Relaxed structures from a DFT study of the aqueous cleavage of the Ta-O bond of TaO(OH)2-OTaO(OH)2 (a cluster model of Ta2O5) by HO2⁻ (keeping its O-O bond); 3 further explicit waters

They can include metastable forms and fragments. Learned potentials proposed many of the starting structures.

The reactants' complex (11 H, 12 O and 2 Ta atoms, charge -1, singlet), relaxed in B3LYP-D4 in a continuum of water:
25
pbc="F F F"
O -1.229 1.034 3.241
Ta -1.256 0.748 1.483
O -3.184 1.173 1.214
O -1.725 -1.262 1.417
O 0.641 0.013 1.171
Ta 2.183 -0.597 0.342
O 3.493 -1.064 1.683
O 2.831 0.814 -0.84
O 1.787 -2.034 -0.64
O -1.305 -3.017 -0.457
O -0.711 -2.211 -1.496
O -1.391 0.408 -0.92
O 0.55 2.191 -1.71
O -0.595 2.52 0.875
H -3.538 1.055 0.321
H -2.593 -1.464 1.795
H 3.336 0.599 -1.642
H -1.475 -2.34 0.28
H 0.256 -2.189 -1.231
H -0.732 0.979 -1.379
H 3.947 -1.921 1.714
H -1.173 -0.519 -1.179
H 1.416 1.778 -1.494
H 0.678 2.683 -2.534
H -0.211 2.622 -0.016

The products' complex (11 H, 12 O and 2 Ta atoms, charge -1, singlet), relaxed in B3LYP-D4 in a continuum of water:
25
pbc="F F F"
O -3.421 -0.735 0.174
Ta -1.653 -1.647 0.138
O 0.226 -1.948 0.258
O -1.085 0.206 1.277
O -1.324 -0.597 -1.558
Ta 2.365 1 -0.654
O 0.762 1.097 -1.747
O 3.524 2.294 0.32
O 3.658 0.986 -2.135
O 1.444 2.023 2.084
O 0.938 1.725 0.757
O 2.556 -0.645 0.02
O -2.164 -3.256 -0.849
O -2.134 -2.491 1.84
H 1.094 -1.466 0.209
H -1.819 0.82 1.436
H 3.149 2.574 1.174
H 3.838 1.773 -2.67
H -0.278 0.776 1.035
H 0.96 2.838 2.304
H -0.002 0.463 -1.674
H -2 -3.3 -1.803
H -3.578 0.132 -0.226
H -2.072 -0.181 -2.009
H -2.984 -2.44 2.299

An intermediate (11 H, 12 O and 2 Ta atoms, charge -1, singlet), relaxed in B3LYP-D4 in a continuum of water:
25
pbc="F F F"
O 3.504 0.142 -0.714
Ta 2.13 0.128 0.415
O 1.361 -1.752 0.638
O 3.078 -0.134 2.133
O 0.558 0.349 -0.759
Ta -1.355 0.511 -0.901
O -1.391 2.339 -1.68
O -3.192 0.602 -0.19
O -0.978 1.792 0.948
O -1.647 -1.2 -1.907
O -1.681 -0.014 -2.782
O -1.206 -1.045 0.779
O 0.588 -2.889 -1.804
O 1.646 2.004 1.016
H 1.779 -2.321 1.301
H 2.602 -0.202 2.974
H -3.452 0.369 0.712
H -0.007 2.029 1.052
H -1.488 2.615 0.992
H -1.854 -1.765 0.717
H -1.567 2.414 -2.628
H -0.299 -1.467 0.801
H 0.942 -2.56 -0.948
H -0.175 -2.293 -1.965
H 2.105 2.347 1.798

An intermediate (11 H, 12 O and 2 Ta atoms, charge -1, singlet), relaxed in B3LYP-D4 in a continuum of water:
25
pbc="F F F"
O 3.214 -0.041 -2.187
Ta 1.457 -0.171 -1.957
O 0.903 0.976 -3.489
O 1.147 1.737 -0.847
O 1.351 -0.837 -0.097
Ta 0.2 -1.088 1.437
O 0.539 -3.006 1.659
O 0.112 -0.844 3.409
O -1.478 -1.029 0.779
O 0.006 1.79 2.53
O 0.66 0.97 1.537
O -0.955 -0.188 -1.744
O -2.447 1.462 1.424
O 1.199 -1.921 -2.819
H -0.015 1.275 -3.555
H 0.536 2.387 -1.226
H 0.088 0.088 3.689
H -0.939 1.784 2.214
H 0.895 1.586 0.128
H -1.454 -0.65 -2.434
H 1.364 -3.359 2.025
H -1.278 -0.541 -0.872
H -2.228 0.531 1.17
H -3.184 1.389 2.049
H 0.308 -2.302 -2.825

An intermediate (11 H, 12 O and 2 Ta atoms, charge -1, singlet), relaxed in B3LYP-D4 in a continuum of water:
25
pbc="F F F"
O -1.889 -0.055 -0.723
Ta -0.54 1.301 -1.459
O -0.424 2.101 0.288
O 0.751 2.486 -2.336
O 1.024 0.044 -0.602
Ta 1.546 -1.059 1.16
O 0.895 0.657 2.06
O 1.262 -2.644 0.007
O 1.45 -2.047 2.869
O -1.461 -0.496 2.427
O -0.925 -1.249 1.322
O 3.307 -0.888 1.084
O -0.314 0.031 -2.979
O -2.024 2.385 -2.145
H 0.083 1.681 1.034
H 1.085 2.382 -3.238
H 0.378 -2.892 -0.3
H 0.583 -2.258 3.246
H -1.349 -0.799 0.5
H -0.72 0.15 2.569
H 1.482 1.068 2.711
H -0.381 -0.929 -2.879
H -2.295 -0.683 -1.338
H 1.412 -0.433 -1.352
H -2.937 2.146 -1.928

An intermediate (11 H, 12 O and 2 Ta atoms, charge -1, singlet), relaxed in B3LYP-D4 in a continuum of water:
25
pbc="F F F"
O -1.896 -0.032 -0.597
Ta -0.441 1.345 -1.523
O -0.3 2.048 0.255
O 0.827 2.53 -2.382
O 0.985 -0.032 -0.73
Ta 1.402 -1.213 1.067
O 1.017 0.573 1.987
O 0.965 -2.751 -0.115
O 1.417 -2.213 2.776
O -1.376 -0.506 2.463
O -0.872 -1.224 1.303
O 3.174 -1.164 0.873
O -0.445 0.082 -3.022
O -2.006 2.36 -2.076
H 0.199 1.592 0.989
H 1.219 3.29 -1.924
H 0.044 -2.94 -0.344
H 0.558 -2.378 3.194
H -1.48 -0.582 0.231
H -0.642 0.135 2.616
H 1.742 0.985 2.479
H -0.26 -0.867 -3.043
H -2.302 -0.673 -1.199
H 1.388 -0.521 -1.464
H -2.916 2.157 -1.816

An intermediate (11 H, 12 O and 2 Ta atoms, charge -1, singlet), relaxed in B3LYP-D4 in a continuum of water:
25
pbc="F F F"
O 1.975 1.844 -1.192
Ta 2.213 0.601 0.058
O 3.102 -1.017 -0.659
O 3.899 1.178 0.867
O 0.445 -0.43 -0.271
Ta -1.628 0.115 -0.822
O -0.729 1.582 -1.732
O -3.316 1.149 -0.6
O -1.285 1.326 1.073
O -1.281 -1.326 -2.144
O -2.606 -0.7 -2.341
O -2.094 -1.262 0.576
O 0.012 -2.935 0.784
O 1.217 1.106 1.749
H 2.608 -1.607 -1.248
H 4.297 0.748 1.638
H -4.042 0.946 -1.206
H -0.331 1.303 1.405
H -1.525 2.261 0.981
H -2.333 -0.961 1.465
H 0.228 1.79 -1.639
H -0.877 -2.497 0.764
H -0.035 -3.632 0.113
H 0.456 -1.358 0.067
H 1.629 1.777 2.314
